Relaxed structures: Fm-3m Cu(100) on P42/mnm MnF2(100)

8 cells of Cu(100) on 3 of MnF2(100), with [011] along [010]; the film is strained by −2.2% and −4.2% in the plane and +3.9% along its normal. The learned potential PET-MAD placed the film on the substrate, for up to three pairs of terminations. DFT then relaxed up to 6 Å on each side of the interface, with the rest of the substrate held and the rest of the film rigid, and the same atoms of each slab alone.

The interface (Cu56F48Mn24), relaxed in r2SCAN+rVV10:
128
Lattice="0 4.8354 0 -9.869 0 0 0 0 44.8" pbc="T T F"
F -6.579 1.47 6.589
F -3.29 1.47 6.589
F 0 1.47 6.589
Mn -8.224 2.418 7.537
Mn -4.935 2.418 7.537
Mn -1.645 2.418 7.537
F -6.579 3.366 8.485
F -3.29 3.366 8.485
F 0 3.366 8.485
F -8.224 0.948 9.007
F -4.935 0.948 9.007
F -1.645 0.948 9.007
Mn -6.579 0 9.955
Mn -3.29 0 9.955
Mn 0 0 9.955
F -8.224 3.887 10.903
F -4.935 3.887 10.903
F -1.645 3.887 10.903
F -6.579 1.47 11.424
F -3.29 1.47 11.424
F 0 1.47 11.424
Mn -8.224 2.418 12.372
Mn -4.935 2.418 12.372
Mn -1.645 2.418 12.372
F -6.579 3.366 13.32
F -3.29 3.366 13.32
F 0 3.366 13.32
F -8.224 0.948 13.842
F -4.935 0.948 13.842
F -1.645 0.948 13.842
Mn -6.579 0 14.79
Mn -3.29 0 14.79
Mn 0 0 14.79
F -8.224 3.887 15.738
F -4.935 3.887 15.738
F -1.645 3.887 15.738
F -6.579 1.47 16.26
F -3.29 1.47 16.26
F 0 1.47 16.26
Mn -8.224 2.418 17.208
Mn -4.935 2.418 17.208
Mn -1.645 2.418 17.208
F -6.579 3.366 18.156
F -3.29 3.366 18.156
F 0 3.366 18.156
F -8.224 0.948 18.677
F -4.935 0.948 18.677
F -1.645 0.948 18.677
Mn -6.579 0 19.625
Mn -3.29 0 19.625
Mn 0 0 19.625
F -8.22 3.813 20.483
F -4.935 3.815 20.49
F -1.646 3.811 20.47
F -9.864 1.392 21.194
F -6.578 1.401 21.175
F -3.288 1.398 21.185
Mn -1.643 2.453 22.033
Mn -8.214 2.44 22.05
Mn -4.937 2.432 22.052
F -9.864 3.578 22.726
F -3.291 3.561 22.749
F -6.571 3.529 22.815
F -8.189 1.045 23.65
F -4.95 1.034 23.648
F -1.651 1.071 23.639
Mn -9.865 0 24.386
Mn -3.286 4.806 24.412
Mn -6.571 4.763 24.475
F -1.62 3.6 24.848
F -8.279 3.579 24.89
F -4.881 3.57 24.934
Cu -8.848 3.326 26.911
Cu -1.468 3.307 26.894
Cu -3.942 3.356 26.949
Cu -8.848 0.917 26.972
Cu -3.898 0.942 26.991
Cu -1.437 0.9 26.952
Cu -6.381 0.952 27.012
Cu -6.392 3.371 27.022
Cu -0.219 2.135 28.748
Cu -2.675 2.145 28.763
Cu -7.63 2.151 28.791
Cu -5.143 2.157 28.802
Cu -2.678 4.542 28.764
Cu -0.217 4.529 28.752
Cu -7.627 4.559 28.794
Cu -5.143 4.569 28.803
Cu -8.862 0.928 30.62
Cu -6.387 0.938 30.629
Cu -3.905 0.935 30.626
Cu -1.446 0.924 30.61
Cu -8.86 3.346 30.635
Cu -1.446 3.342 30.628
Cu -6.386 3.355 30.641
Cu -3.907 3.352 30.639
Cu -7.617 2.14 32.473
Cu -5.15 2.14 32.473
Cu -2.682 2.14 32.473
Cu -0.215 2.14 32.473
Cu -7.617 4.558 32.473
Cu -5.15 4.558 32.473
Cu -2.682 4.558 32.473
Cu -0.215 4.558 32.473
Cu -8.85 0.932 34.301
Cu -6.382 0.932 34.301
Cu -3.915 0.932 34.301
Cu -1.448 0.932 34.301
Cu -8.85 3.349 34.301
Cu -6.382 3.349 34.301
Cu -3.915 3.349 34.301
Cu -1.448 3.349 34.301
Cu -7.617 2.138 36.142
Cu -5.15 2.138 36.142
Cu -2.683 2.138 36.142
Cu -0.215 2.138 36.142
Cu -7.617 4.556 36.142
Cu -5.15 4.556 36.142
Cu -2.683 4.556 36.142
Cu -0.215 4.556 36.142
Cu -8.85 0.93 37.937
Cu -6.382 0.93 37.937
Cu -3.915 0.93 37.937
Cu -1.448 0.93 37.937
Cu -8.85 3.347 37.937
Cu -6.382 3.347 37.937
Cu -3.915 3.347 37.937
Cu -1.448 3.347 37.937

The strained slab of Fm-3m Cu(100) alone (Cu56), relaxed in r2SCAN+rVV10:
56
Lattice="0 4.8354 0 -9.869 0 0 0 0 24" pbc="T T F"
Cu -8.841 0.93 6.537
Cu -6.374 0.93 6.537
Cu -3.906 0.93 6.537
Cu -1.439 0.93 6.537
Cu -8.841 3.348 6.537
Cu -6.374 3.348 6.537
Cu -3.906 3.348 6.537
Cu -1.439 3.348 6.537
Cu -7.608 2.14 8.332
Cu -5.141 2.14 8.332
Cu -2.674 2.14 8.332
Cu -0.207 2.14 8.332
Cu -7.608 4.557 8.332
Cu -5.141 4.557 8.332
Cu -2.674 4.557 8.332
Cu -0.207 4.557 8.332
Cu -8.842 0.931 10.17
Cu -6.375 0.931 10.17
Cu -3.908 0.931 10.17
Cu -1.441 0.931 10.17
Cu -8.842 3.349 10.17
Cu -6.375 3.349 10.17
Cu -3.908 3.349 10.17
Cu -1.441 3.349 10.17
Cu -7.609 2.14 11.999
Cu -5.141 2.14 11.999
Cu -2.674 2.14 11.999
Cu -0.207 2.14 11.999
Cu -7.609 4.558 11.999
Cu -5.141 4.558 11.999
Cu -2.674 4.558 11.999
Cu -0.207 4.558 11.999
Cu -8.841 0.932 13.827
Cu -6.374 0.932 13.827
Cu -3.907 0.932 13.827
Cu -1.439 0.932 13.827
Cu -8.841 3.349 13.827
Cu -6.374 3.349 13.827
Cu -3.907 3.349 13.827
Cu -1.439 3.349 13.827
Cu -7.609 2.139 15.668
Cu -5.141 2.139 15.668
Cu -2.674 2.139 15.668
Cu -0.207 2.139 15.668
Cu -7.609 4.556 15.668
Cu -5.141 4.556 15.668
Cu -2.674 4.556 15.668
Cu -0.207 4.556 15.668
Cu -8.841 0.93 17.463
Cu -6.374 0.93 17.463
Cu -3.907 0.93 17.463
Cu -1.44 0.93 17.463
Cu -8.841 3.348 17.463
Cu -6.374 3.348 17.463
Cu -3.907 3.348 17.463
Cu -1.44 3.348 17.463
